Relaxed crystal structures

Ti3W2Zn (P4/mmm), relaxed in r2SCAN:
{"group": "P4/mmm", "cell": {"a": 3.2, "c": 9.273}, "sites": [["Zn", "1a", 0, 0, 0], ["Ti", "2h", 0.5, 0.5, 0.1726], ["W", "2g", 0, 0, 0.3289], ["Ti", "1d", 0.5, 0.5, 0.5]]}

Ti2Nb2W2Zn (I4/mmm), relaxed in r2SCAN:
{"group": "I4/mmm", "cell": {"a": 3.22, "c": 22.097}, "sites": [["Zn", "2a", 0, 0, 0], ["Ti", "4e", 0, 0, 0.429], ["W", "4e", 0, 0, 0.1388], ["Nb", "4e", 0, 0, 0.29]]}

TiNb4W2Zn (P4mm), relaxed in r2SCAN:
{"group": "P4mm", "cell": {"a": 3.244, "c": 12.747}, "sites": [["Zn", "1a", 0, 0, 0], ["Ti", "1b", 0.5, 0.5, 0.1171], ["W", "1a", 0, 0, 0.2376], ["Nb", "1b", 0.5, 0.5, 0.3598], ["Nb", "1a", 0, 0, 0.4936], ["Nb", "1b", 0.5, 0.5, 0.6301], ["W", "1a", 0, 0, 0.7539], ["Nb", "1b", 0.5, 0.5, 0.8755]]}

Ti2V2W2Zn (I4/mmm), relaxed in r2SCAN:
{"group": "I4/mmm", "cell": {"a": 3.119, "c": 21.629}, "sites": [["Zn", "2a", 0, 0, 0], ["Ti", "4e", 0, 0, 0.425], ["W", "4e", 0, 0, 0.1478], ["V", "4e", 0, 0, 0.2858]]}

Ti2V2W2Zn (I4/mmm), relaxed in LDA:
{"group": "I4/mmm", "cell": {"a": 3.07, "c": 21.2}, "sites": [["Zn", "2a", 0, 0, 0], ["Ti", "4e", 0, 0, 0.4258], ["W", "4e", 0, 0, 0.147], ["V", "4e", 0, 0, 0.2858]]}

V6W3Zn (P4/mmm), relaxed in r2SCAN:
{"group": "P4/mmm", "cell": {"a": 3.077, "c": 14.937}, "sites": [["Zn", "1a", 0, 0, 0], ["V", "2h", 0.5, 0.5, 0.1005], ["W", "2g", 0, 0, 0.1972], ["V", "2h", 0.5, 0.5, 0.2981], ["V", "2g", 0, 0, 0.3996], ["W", "1d", 0.5, 0.5, 0.5]]}

Ti2NbVW2Zn (I4mm), relaxed in r2SCAN:
{"group": "I4mm", "cell": {"a": 3.172, "c": 21.843}, "sites": [["Zn", "2a", 0, 0, 0], ["Ti", "2a", 0, 0, 0.5725], ["W", "2a", 0, 0, 0.1421], ["Nb", "2a", 0, 0, 0.715], ["V", "2a", 0, 0, 0.2913], ["W", "2a", 0, 0, 0.8566], ["Ti", "2a", 0, 0, 0.427]]}

Ti2V2W2Zn (P4/mmm), relaxed in r2SCAN:
{"group": "P4/mmm", "cell": {"a": 3.112, "c": 21.731}, "sites": [["Ti", "1c", 0.5, 0.5, 0], ["Zn", "2g", 0, 0, 0.075], ["Ti", "2h", 0.5, 0.5, 0.1486], ["W", "2g", 0, 0, 0.2212], ["V", "2h", 0.5, 0.5, 0.2876], ["V", "2g", 0, 0, 0.3584], ["W", "2h", 0.5, 0.5, 0.4234], ["Ti", "1b", 0, 0, 0.5]]}

Ti2V2W3Zn (P4mm), relaxed in r2SCAN:
{"group": "P4mm", "cell": {"a": 3.119, "c": 12.457}, "sites": [["Zn", "1a", 0, 0, 0], ["Ti", "1b", 0.5, 0.5, 0.1306], ["W", "1a", 0, 0, 0.2581], ["V", "1b", 0.5, 0.5, 0.374], ["V", "1a", 0, 0, 0.4946], ["W", "1b", 0.5, 0.5, 0.6177], ["W", "1a", 0, 0, 0.7421], ["Ti", "1b", 0.5, 0.5, 0.8714]]}

Ti2V2W3Zn (P4/mmm), relaxed in LDA:
{"group": "P4/mmm", "cell": {"a": 3.059, "c": 12.275}, "sites": [["Zn", "1a", 0, 0, 0], ["Ti", "2h", 0.5, 0.5, 0.1289], ["W", "2g", 0, 0, 0.2568], ["V", "2h", 0.5, 0.5, 0.3758], ["W", "1b", 0, 0, 0.5]]}

Ti2Nb2W2Zn (I4mm), relaxed in LDA:
{"group": "I4mm", "cell": {"a": 3.169, "c": 21.71}, "sites": [["Zn", "2a", 0, 0, 0], ["Ti", "2a", 0, 0, 0.5686], ["W", "2a", 0, 0, 0.138], ["W", "2a", 0, 0, 0.7074], ["Nb", "2a", 0, 0, 0.2836], ["Nb", "2a", 0, 0, 0.858], ["Ti", "2a", 0, 0, 0.4299]]}

Ti2V2W2MoZn (P4mm), relaxed in LDA:
{"group": "P4mm", "cell": {"a": 3.073, "c": 12.181}, "sites": [["Zn", "1a", 0, 0, 0], ["Ti", "1b", 0.5, 0.5, 0.13], ["Mo", "1a", 0, 0, 0.2541], ["V", "1b", 0.5, 0.5, 0.3706], ["V", "1a", 0, 0, 0.4925], ["W", "1b", 0.5, 0.5, 0.6161], ["W", "1a", 0, 0, 0.7432], ["Ti", "1b", 0.5, 0.5, 0.8729]]}
